Relaxed structures from a DFT study of a vacancy of O in InGaZnO4 (P2/m)

They can include metastable forms and reference structures, such as a clean host or a free molecule. Learned potentials proposed many of the starting structures, and made any amorphous part.

A periodic cell (Ga24In24O95Zn24), relaxed in r2SCAN:
167
Lattice="-9.5138 3.2959 -8.5977 -2.0024 -9.8877 8.5977 -7.7605 6.5918 8.5977" pbc="T T T"
O -11.497 4.943 -5.468
O -8.6 3.272 -5.357
In -10.53 3.276 -4.407
In -10.515 0 -4.282
In -7.634 1.651 -4.293
O -6.655 0.005 -3.291
O -12.388 3.297 -3.293
O -9.566 -1.645 -3.163
O -9.581 1.687 -3.172
Ga -9.582 4.943 -1.498
Zn -12.457 0.012 -1.298
Zn -6.704 0.01 -1.308
Zn -12.442 3.305 -1.302
Zn -6.733 3.328 -1.291
Zn -12.434 6.577 -1.306
Ga -9.564 -1.627 -1.221
Ga -9.569 1.681 -1.221
Ga -3.835 1.656 -1.221
Ga -15.305 8.228 -1.209
O -10.48 -3.285 -1.015
O -10.475 0.032 -1.034
O -4.732 -0.002 -1.024
O -10.448 3.377 -0.989
O -7.713 -1.643 -0.927
O -13.474 1.668 -0.926
O -7.723 1.658 -0.931
O -13.471 4.944 -0.934
O -9.544 -4.935 0.929
O -9.554 -1.607 0.912
O -3.81 -1.65 0.922
O -9.574 1.724 0.926
O -3.835 1.671 0.91
O -15.288 4.935 0.931
O -15.276 8.217 0.918
O -12.562 -3.282 1.038
O -6.794 -3.287 1.027
O -12.545 0.012 1.014
O -6.809 0.021 1.038
O -1.045 -0.002 1.03
O -12.487 3.309 1.028
O -6.853 3.35 1.03
O -12.475 6.568 1.033
Ga -7.69 -4.947 1.213
Ga -1.955 -1.661 1.209
Ga -13.477 -1.629 1.206
Ga -7.707 -1.637 1.234
Ga -13.44 1.671 1.227
Ga -7.719 1.679 1.234
Ga -13.43 4.942 1.229
Zn -10.56 -6.606 1.262
Zn -10.571 -3.272 1.263
Zn -4.817 -3.31 1.312
Zn -4.828 0.007 1.309
Zn -10.57 0.053 1.311
Zn -10.439 3.515 1.295
Zn -16.32 6.581 1.314
O -7.683 -4.948 3.158
O -10.602 -3.272 3.245
O -7.711 -1.652 3.179
O -1.966 -1.674 3.153
O -13.485 -1.617 3.152
O -13.46 1.654 3.169
O -7.71 1.653 3.179
O -13.464 4.944 3.173
O -7.725 4.944 3.234
O -13.456 8.236 3.173
O -4.861 -3.295 3.295
O -10.618 -0.002 3.294
O -4.856 -0.002 3.294
O -16.374 3.299 3.29
O -10.596 3.319 3.285
O -4.863 3.299 3.298
O -16.379 6.596 3.296
O -10.594 6.566 3.29
In -9.617 -4.945 4.202
In -12.533 -3.274 4.188
In -6.759 -6.596 4.314
In -3.881 -4.946 4.296
In -6.762 -3.295 4.314
In -9.641 -1.652 4.313
In -15.401 -1.645 4.31
In -3.886 -1.649 4.313
In -12.516 0.003 4.31
In -6.763 0.001 4.299
In -3.882 1.649 4.309
In -15.393 1.65 4.294
In -9.639 1.651 4.294
In -12.508 3.297 4.287
In -6.762 3.297 4.32
In -15.392 4.945 4.301
In -12.508 6.588 4.289
In -9.635 4.942 4.365
O -8.681 -6.569 5.306
O -2.903 -6.592 5.312
O -11.582 -4.945 5.261
O -14.389 -3.298 5.301
O -8.681 -3.324 5.311
O -2.905 -3.297 5.317
O -14.418 0.004 5.313
O -8.664 -0.003 5.312
O -14.413 3.295 5.307
O -8.663 3.275 5.34
O -5.811 -8.244 5.432
O -5.81 -4.944 5.43
O -11.587 -1.685 5.427
O -5.813 -1.647 5.438
O -11.567 1.646 5.43
O -5.808 1.642 5.433
O -17.325 1.652 5.436
O -11.577 4.94 5.44
Zn -2.948 -6.583 7.286
Zn -8.73 -3.327 7.312
Zn -14.45 -0.007 7.298
Zn -8.704 -0.012 7.295
Zn -14.456 3.299 7.288
Zn -8.699 3.28 7.317
Zn -8.703 6.596 7.315
Ga -5.827 -4.94 7.375
Ga -11.569 -1.681 7.379
Ga -5.817 -1.65 7.386
Ga -11.57 1.632 7.376
Ga -5.807 1.643 7.379
Ga -17.322 1.653 7.373
Ga -11.582 4.938 7.381
O -6.758 -6.581 7.554
O -12.447 -3.377 7.607
O -6.749 -3.294 7.568
O -18.231 -0.004 7.594
O -12.471 -0.028 7.571
O -6.729 0 7.582
O -12.482 3.28 7.579
O -6.719 3.289 7.578
O -3.979 -8.229 7.688
O -9.844 -4.943 7.677
O -3.972 -4.935 7.673
O -15.45 -1.669 7.674
O -9.723 -1.659 7.665
O -15.471 1.645 7.675
O -9.725 1.631 7.689
O -9.727 4.938 7.678
O -5.815 -4.942 9.511
O -11.572 -1.727 9.523
O -5.789 -1.663 9.524
O -11.564 1.622 9.535
O -8.846 -3.349 9.625
O -14.541 -0.009 9.618
O -8.802 -0.026 9.637
O -8.791 3.282 9.621
Ga -3.978 -8.23 9.79
Ga -15.42 -1.677 9.829
Ga -9.717 -1.681 9.833
Ga -9.71 1.629 9.831
Zn -6.877 -6.565 9.911
Ga -9.947 -4.941 9.868
Zn -12.431 -3.524 9.896
Zn -6.862 -3.307 9.906
Zn -12.565 -0.053 9.908
Zn -6.815 -0.009 9.903
O -9.712 -1.654 11.778
O -9.709 1.648 11.774
O -6.867 -3.292 11.89
O -12.618 -0.008 11.89
In -8.763 -3.297 12.914
In -11.641 -1.655 12.894
In -8.762 -0.001 12.896
O -10.663 -3.277 13.941
O -7.799 -4.942 14.047
